Relaxed structures from a DFT study of the gas-phase reaction Ru(C2H5)Cp(CO)2 + HOSiH2OSiH2OH → Ru(OSiH2OSiH2OH)Cp(CO)2 + C2H6; second reactant: a molecular model of a pair of neighbouring silanols, surface modeled: silica

They can include metastable forms and fragments. Learned potentials proposed many of the starting structures.

A free molecule (7 C, 10 H, 5 O, 1 Ru and 2 Si atoms, singlet), relaxed in ωB97X-D3(BJ):
25
pbc="F F F"
Ru -0.761 0.662 0.164
C 0.691 0.816 1.885
H 1.762 0.916 1.708
C -0.234 1.891 1.955
H 0.011 2.951 1.927
C -1.55 1.316 2.104
H -2.483 1.867 2.217
C -1.41 -0.099 2.117
H -2.221 -0.818 2.234
C -0.012 -0.418 1.968
H 0.437 -1.409 1.948
C -1.667 1.964 -0.868
O -2.229 2.771 -1.445
C -1.614 -0.755 -0.751
O -2.206 -1.622 -1.198
O 0.86 0.828 -1.113
Si 0.838 0.095 -2.552
H 1.982 0.565 -3.374
H -0.443 0.317 -3.281
O 0.979 -1.544 -2.352
Si 1.637 -2.33 -1.073
H 0.536 -2.996 -0.321
H 2.601 -3.355 -1.534
O 2.421 -1.257 -0.104
H 2.072 -0.355 -0.26

The reactants' complex (9 C, 16 H, 5 O, 1 Ru and 2 Si atoms, singlet), relaxed in ωB97X-D3(BJ):
33
pbc="F F F"
Ru -1.154 0.604 -1.323
C 0.948 0.385 -0.999
H 1.501 1.294 -1.282
H 1.108 0.258 0.083
C 1.559 -0.818 -1.718
H 1.049 -1.76 -1.457
H 1.5 -0.721 -2.814
H 2.632 -0.935 -1.47
C -3.226 0.204 -0.525
H -3.987 0.976 -0.42
C -3.013 -0.61 -1.663
H -3.582 -0.573 -2.592
C -1.914 -1.499 -1.381
H -1.526 -2.27 -2.045
C -1.477 -1.238 -0.051
H -0.652 -1.729 0.467
C -2.263 -0.176 0.478
H -2.192 0.23 1.487
C -0.703 0.921 -3.105
O -0.434 1.094 -4.206
C -0.983 2.424 -0.93
O -0.895 3.541 -0.687
O -0.014 1.448 2.186
H -0.21 1.238 1.263
Si 1.563 1.662 2.587
H 2.257 2.525 1.602
H 1.556 2.257 3.941
O 2.382 0.242 2.631
Si 2.113 -1.357 2.82
H 1.087 -1.608 3.854
H 3.419 -1.965 3.166
O 1.505 -2.043 1.449
H 2.047 -2 0.654
